Relaxed surfaces of CaGa2O4 (Pnma)

Miller indices refer to the conventional cell with roughly a = 9.1 Å, b = 3.0 Å, c = 10.6 Å. A slab's termination, or an adsorbate's site, needn't be the most stable one. Unless it was free, the lattice is the bulk crystal's, which may come from another functional.

A (001) slab (8 Ca, 16 Ga and 32 O atoms), relaxed in r2SCAN:
56
Lattice="5.9673 0 0 0 9.115 0 0 0 25.1155" pbc="T T F"
Ca 0.752 6.883 7.012
O 2.264 8.354 7.453
O 5.21 8.351 7.473
O 2.243 5.068 7.757
O 5.24 5.057 7.754
Ga 3.74 4.019 8.402
Ga 2.225 0.648 8.547
Ga 0.759 4.097 8.489
Ga 5.241 0.643 8.573
O 2.258 2.59 8.709
O 5.203 2.583 8.726
Ca 3.736 7.019 8.673
O 3.722 0.287 9.609
O 0.761 0.398 9.654
O 3.733 4.748 10.19
O 0.753 4.652 10.28
Ca 3.732 2.342 10.946
O 2.273 7.241 10.888
O 5.184 7.244 10.861
Ca 0.753 2.323 11.007
Ga 0.745 8.397 11.315
Ga 2.242 5.315 11.398
Ga 5.226 5.327 11.398
Ga 3.723 8.472 11.424
O 5.202 0.74 11.733
O 2.267 0.744 11.802
O 2.254 3.49 12.327
O 5.215 3.494 12.328
O 0.738 5.618 12.738
O 3.745 5.615 12.737
O 0.726 8.364 13.263
O 3.757 8.368 13.332
Ga 5.237 0.637 13.641
Ga 0.751 3.793 13.667
Ga 3.733 3.781 13.667
Ga 2.247 0.712 13.75
Ca 2.239 6.786 14.058
Ca 5.228 6.766 14.119
O 0.72 1.868 14.177
O 3.776 1.864 14.204
O 2.239 4.456 14.785
O 5.226 4.36 14.875
O 2.232 8.71 15.411
O 5.238 8.821 15.456
O 3.756 6.525 16.339
Ca 5.224 2.089 16.392
O 0.735 6.519 16.357
Ga 0.767 8.46 16.518
Ga 3.719 8.465 16.492
Ga 2.233 5.012 16.576
Ga 5.22 5.089 16.663
O 0.75 4.04 17.308
O 3.72 4.051 17.311
O 0.728 0.755 17.612
O 3.749 0.757 17.592
Ca 2.24 2.225 18.053

A (101) slab (8 Ca, 16 Ga and 32 O atoms), relaxed in r2SCAN:
56
Lattice="2.9836 0 0 0 13.9533 0 0 0 29.4238" pbc="T T F"
O 2.238 12.114 7.711
O 2.238 8.683 7.92
Ga 0.746 13.28 8.242
Ca 0.746 10.336 8.271
O 2.238 0.606 8.635
Ga 2.238 7.53 9.212
O 2.238 5.634 9.411
Ga 0.746 4.498 9.986
O 0.746 12.818 10.125
Ca 0.746 1.259 10.291
O 2.238 3.218 10.303
O 2.238 10.327 10.34
O 0.746 7.79 10.452
Ga 2.238 12.23 11.133
Ga 0.746 9.666 11.463
O 0.746 4.881 11.855
Ca 2.238 6.686 11.992
O 2.238 0.029 12.208
O 0.746 11.433 12.314
Ga 2.238 3.601 12.484
O 2.238 9.051 12.638
O 0.746 2.428 12.776
Ga 0.746 0.453 13.427
O 0.746 7.058 13.674
Ca 2.238 11.216 14.06
O 2.238 4.474 14.318
Ga 2.238 8.282 14.424
O 2.238 1.075 14.711
O 0.746 12.879 14.713
Ga 0.746 5.671 15
O 0.746 9.479 15.106
Ca 0.746 2.737 15.364
O 2.238 6.895 15.75
Ga 2.238 13.501 15.996
O 2.238 11.525 16.648
O 0.746 4.903 16.786
Ga 0.746 10.352 16.939
O 2.238 2.52 17.11
O 0.746 13.924 17.216
Ca 0.746 7.267 17.432
O 2.238 9.072 17.569
Ga 2.238 4.287 17.961
Ga 0.746 1.724 18.291
O 2.238 6.164 18.972
O 0.746 3.626 19.084
O 0.746 10.736 19.121
Ca 2.238 12.694 19.133
O 2.238 1.135 19.299
Ga 2.238 9.456 19.438
O 0.746 8.319 20.013
Ga 0.746 6.423 20.212
O 0.746 13.348 20.789
Ga 2.238 0.673 21.182
Ca 2.238 3.617 21.153
O 0.746 5.27 21.504
O 0.746 1.839 21.713

A (100) slab (8 Ca, 16 Ga and 32 O atoms), relaxed in r2SCAN:
56
Lattice="2.9836 0 0 0 10.5645 0 0 0 33.1157" pbc="T T F"
Ca 0.746 1.698 7.754
O 2.238 3.371 7.962
O 2.238 0.01 8.242
O 0.746 6.031 8.918
Ga 0.746 9.438 9.05
Ga 0.746 4.159 9.053
O 2.238 8.345 9.494
O 0.746 2.173 10.006
Ga 2.238 6.455 10.047
O 2.238 4.476 10.429
Ga 2.238 1.144 10.664
O 0.746 10.344 10.753
O 0.746 6.998 11.545
Ca 2.238 8.821 11.934
Ca 0.746 3.736 12.032
O 2.238 1.742 12.473
O 2.238 5.065 13.202
Ga 0.746 6.404 13.469
O 0.746 9.846 13.511
Ga 0.746 1.218 13.757
O 2.238 7.594 14.02
O 0.746 3.024 14.547
Ga 2.238 9.413 14.847
O 2.238 0.787 15.049
Ga 2.238 4.219 15.03
O 0.746 5.549 15.331
O 0.746 8.902 16.122
Ca 2.238 6.952 16.447
Ca 0.746 1.67 16.669
O 2.238 3.619 16.994
O 2.238 0.266 17.785
O 0.746 6.069 18.067
Ga 0.746 9.501 18.085
Ga 0.746 4.131 18.268
O 2.238 8.306 18.569
O 0.746 2.311 19.095
Ga 2.238 6.501 19.359
Ga 2.238 1.121 19.647
O 2.238 4.564 19.605
O 0.746 10.347 19.914
O 0.746 7.024 20.642
Ca 2.238 9.019 21.084
Ca 0.746 3.539 21.182
O 2.238 1.716 21.571
O 2.238 5.062 22.363
Ga 0.746 6.426 22.452
O 0.746 9.758 22.687
Ga 0.746 1.173 23.069
O 2.238 7.455 23.109
O 0.746 3.063 23.621
Ga 2.238 4.155 24.066
Ga 2.238 9.441 24.063
O 2.238 0.749 24.198
O 0.746 5.292 24.873
O 0.746 8.653 25.153
Ca 2.238 6.981 25.362

A (011) slab (16 Ca, 32 Ga and 64 O atoms), relaxed in r2SCAN:
112
Lattice="9.115 0 0 0 10.9778 0 0 0 25.9921" pbc="T T F"
O 6.721 3.972 7.623
O 6.952 9.461 7.623
O 3.966 4.933 7.732
O 0.591 10.422 7.732
O 0.069 2.627 7.858
O 0.895 5.293 7.897
O 4.489 8.115 7.858
O 3.662 10.782 7.897
Ga 8.465 4.346 7.953
Ga 5.208 9.835 7.953
Ca 6.711 1.712 8.141
Ca 6.962 7.2 8.141
Ga 0.637 1.044 8.509
Ca 2.368 3.636 8.49
Ga 3.921 6.533 8.509
Ca 2.19 9.125 8.49
O 4.555 2.367 8.589
O 0.002 7.856 8.589
Ga 5.271 4.12 8.939
Ga 8.401 9.609 8.939
Ga 3.888 0.848 9.547
O 7.997 5.395 9.549
Ga 0.67 6.337 9.547
O 5.675 10.884 9.549
O 8.292 0.563 9.64
O 5.38 6.052 9.64
O 1.95 1.43 9.794
O 2.608 6.919 9.794
O 6.497 3.236 10.426
O 7.176 8.725 10.426
O 3.839 4.172 10.597
O 0.718 9.66 10.597
O 1.009 4.596 10.717
O 3.548 10.085 10.717
Ga 8.285 3.898 10.792
Ga 5.387 9.387 10.792
Ga 0.548 0.475 11.242
Ga 4.009 5.964 11.242
Ca 6.768 1.021 11.307
Ca 6.905 6.51 11.307
O 4.336 1.585 11.416
O 0.221 7.074 11.416
O 8.866 2.265 11.669
Ca 2.223 2.91 11.687
O 4.807 7.753 11.669
Ca 2.335 8.399 11.687
Ga 5.122 3.355 11.9
Ga 8.551 8.844 11.9
Ga 3.792 0.074 12.494
O 8.03 4.742 12.455
O 5.317 5.207 12.522
Ga 0.766 5.563 12.494
O 5.643 10.231 12.455
O 8.356 10.695 12.522
O 1.869 0.61 12.705
O 2.688 6.099 12.705
O 6.427 2.446 13.287
O 7.246 7.935 13.287
Ga 8.349 2.982 13.498
O 3.798 3.339 13.47
O 1.085 3.803 13.537
Ga 5.323 8.471 13.498
O 0.759 8.827 13.47
O 3.472 9.292 13.537
Ga 3.993 5.19 14.092
Ga 0.564 10.679 14.092
Ca 6.78 0.146 14.305
O 4.308 0.792 14.323
Ca 6.892 5.635 14.305
O 0.249 6.28 14.323
O 8.894 1.471 14.576
O 4.779 6.96 14.576
Ca 2.21 2.036 14.685
Ga 5.106 2.581 14.75
Ca 2.347 7.524 14.685
Ga 8.567 8.07 14.75
Ga 0.83 4.647 15.2
Ga 3.728 10.136 15.2
O 8.106 3.949 15.275
O 5.567 9.438 15.275
O 5.276 4.373 15.395
O 8.397 9.862 15.395
O 2.618 5.309 15.566
O 1.939 10.798 15.566
O 6.507 1.626 16.198
O 7.165 7.115 16.198
Ga 8.445 2.208 16.445
O 3.735 2.493 16.352
O 1.118 3.15 16.443
Ga 5.227 7.697 16.445
O 0.823 7.982 16.352
O 3.44 8.639 16.443
Ga 3.844 4.425 17.053
Ga 0.714 9.914 17.053
O 9.113 0.689 17.404
O 4.56 6.178 17.404
Ga 5.194 2.012 17.483
Ca 6.747 4.909 17.502
Ga 8.479 7.501 17.483
Ca 6.925 10.398 17.502
Ca 2.153 1.345 17.851
Ca 2.404 6.833 17.851
Ga 0.65 4.199 18.039
Ga 3.907 9.688 18.039
O 4.626 0.43 18.134
O 8.22 3.252 18.095
O 9.046 5.919 18.134
O 5.453 8.741 18.095
O 5.149 3.612 18.26
O 8.524 9.101 18.26
O 2.394 4.573 18.37
O 2.163 10.062 18.37

A (100) slab (24 Ca, 48 Ga and 96 O atoms), relaxed in r2SCAN:
168
Lattice="8.9509 0 0 0 10.5645 0 0 0 33.3845" pbc="T T F"
Ca 8.175 6.357 7.656
Ca 3.501 1.707 7.846
Ca 6.925 1.876 7.787
O 2.288 3.556 8.046
O 5.227 3.427 8.096
O 8.122 3.823 8.065
O 2.323 10.391 8.258
O 5.295 0.147 8.381
O 8.231 0.345 8.7
O 8.209 8.398 8.735
O 3.736 6.077 9.003
Ga 0.756 9.585 9.017
Ga 0.799 3.924 9.136
Ga 3.736 4.193 9.121
Ga 6.717 9.563 9.066
O 0.637 5.949 9.177
O 6.744 6.067 9.204
Ga 3.685 9.386 9.163
Ga 6.642 4.119 9.336
O 5.229 8.369 9.547
O 2.169 8.293 9.666
O 3.701 2.183 10.116
O 6.691 2.226 10.129
Ga 2.23 6.438 10.133
O 0.782 2.274 10.211
Ga 5.152 6.515 10.211
Ga 8.235 1.136 10.564
O 2.247 4.538 10.579
O 5.192 4.539 10.594
Ga 8.195 6.25 10.618
Ga 5.215 1.123 10.67
O 8.116 4.398 10.724
Ga 2.226 1.152 10.778
O 0.779 10.321 10.831
O 3.72 10.332 10.849
O 6.724 10.295 10.855
O 0.663 7.016 11.714
O 3.769 7.018 11.67
O 6.769 7.064 11.708
Ca 2.234 8.815 12.023
Ca 3.715 3.733 12.134
Ca 5.228 8.877 12.052
Ca 8.213 8.956 12.127
Ca 0.747 3.687 12.184
Ca 6.678 3.633 12.256
O 2.243 1.719 12.604
O 5.215 1.684 12.557
O 8.203 1.656 12.557
O 2.233 5.074 13.339
O 5.224 5.072 13.342
O 8.196 5.076 13.356
Ga 3.737 6.4 13.609
O 3.729 9.824 13.636
Ga 0.74 6.401 13.659
Ga 6.714 6.409 13.652
O 0.756 9.824 13.651
O 6.711 9.815 13.66
Ga 6.722 1.179 13.846
Ga 0.734 1.198 13.852
Ga 3.736 1.202 13.855
O 2.239 7.583 14.146
O 5.223 7.587 14.163
O 8.206 7.593 14.199
O 0.74 3.014 14.664
O 3.735 3.016 14.664
O 6.711 3.005 14.663
Ga 2.245 9.404 14.967
Ga 5.216 9.399 14.987
Ga 8.207 9.399 15.026
O 2.24 0.776 15.165
O 5.223 0.773 15.163
O 8.204 0.769 15.173
Ga 2.243 4.206 15.154
Ga 5.216 4.21 15.167
Ga 8.201 4.203 15.17
O 0.747 5.535 15.485
O 3.729 5.54 15.473
O 6.708 5.533 15.485
O 0.753 8.887 16.268
O 3.729 8.886 16.258
O 6.71 8.888 16.275
Ca 2.242 6.94 16.605
Ca 5.219 6.937 16.609
Ca 8.201 6.932 16.616
Ca 0.75 1.65 16.769
Ca 3.732 1.655 16.775
Ca 6.709 1.657 16.779
O 2.241 3.606 17.109
O 5.222 3.604 17.126
O 8.198 3.605 17.116
O 2.243 0.25 17.899
O 5.222 0.258 17.911
O 8.204 0.252 17.899
O 0.747 6.051 18.211
O 3.727 6.055 18.221
O 6.711 6.058 18.219
Ga 0.75 9.486 18.215
Ga 3.735 9.492 18.218
Ga 6.708 9.489 18.231
Ga 0.744 4.116 18.359
Ga 3.735 4.116 18.398
Ga 6.706 4.121 18.417
O 2.24 8.288 18.722
O 5.216 8.298 18.721
O 8.211 8.296 18.721
O 0.745 2.311 19.186
O 3.727 2.304 19.222
O 6.712 2.301 19.239
Ga 2.229 6.462 19.539
Ga 5.215 6.485 19.529
Ga 8.217 6.48 19.532
Ga 2.237 1.127 19.733
Ga 8.211 1.118 19.725
O 2.24 4.533 19.724
O 5.222 4.542 19.748
O 8.195 4.542 19.734
Ga 5.214 1.118 19.776
O 0.755 10.358 20.028
O 3.727 10.354 20.043
O 6.718 10.356 20.045
O 0.748 6.939 20.828
O 3.736 6.966 20.827
O 6.707 7.001 20.78
Ca 2.273 8.916 21.128
Ca 8.204 8.97 21.201
Ca 3.723 3.595 21.333
Ca 0.737 3.674 21.258
Ca 5.236 9.015 21.251
Ca 6.717 3.533 21.362
O 5.182 1.735 21.714
O 8.288 1.734 21.671
O 2.182 1.782 21.676
O 2.227 5.012 22.53
O 5.231 5.05 22.535
O 8.172 5.038 22.553
Ga 6.725 6.435 22.606
Ga 3.736 6.406 22.715
O 0.834 9.68 22.66
Ga 0.756 0.968 22.767
Ga 0.716 6.418 22.821
O 3.759 9.822 22.79
O 6.704 9.82 22.805
Ga 3.799 1.232 23.174
O 8.169 7.556 23.173
Ga 6.721 1.156 23.251
O 2.259 7.508 23.255
O 5.249 7.465 23.268
O 6.782 3.011 23.719
O 3.722 3.087 23.837
Ga 2.309 9.401 24.049
O 8.314 0.667 24.208
O 2.207 0.785 24.18
Ga 5.266 4.104 24.221
Ga 8.151 9.206 24.248
Ga 2.234 4.281 24.318
Ga 5.215 9.475 24.263
O 5.215 0.794 24.382
Ga 8.195 4.302 24.368
O 0.742 3.116 24.65
O 0.72 5.627 24.684
O 3.656 5.429 25.004
O 6.628 5.109 25.126
O 3.724 8.709 25.289
O 6.663 8.839 25.339
O 0.829 9.105 25.319
Ca 5.449 6.989 25.539
Ca 2.026 7.159 25.598
Ca 0.776 1.075 25.729
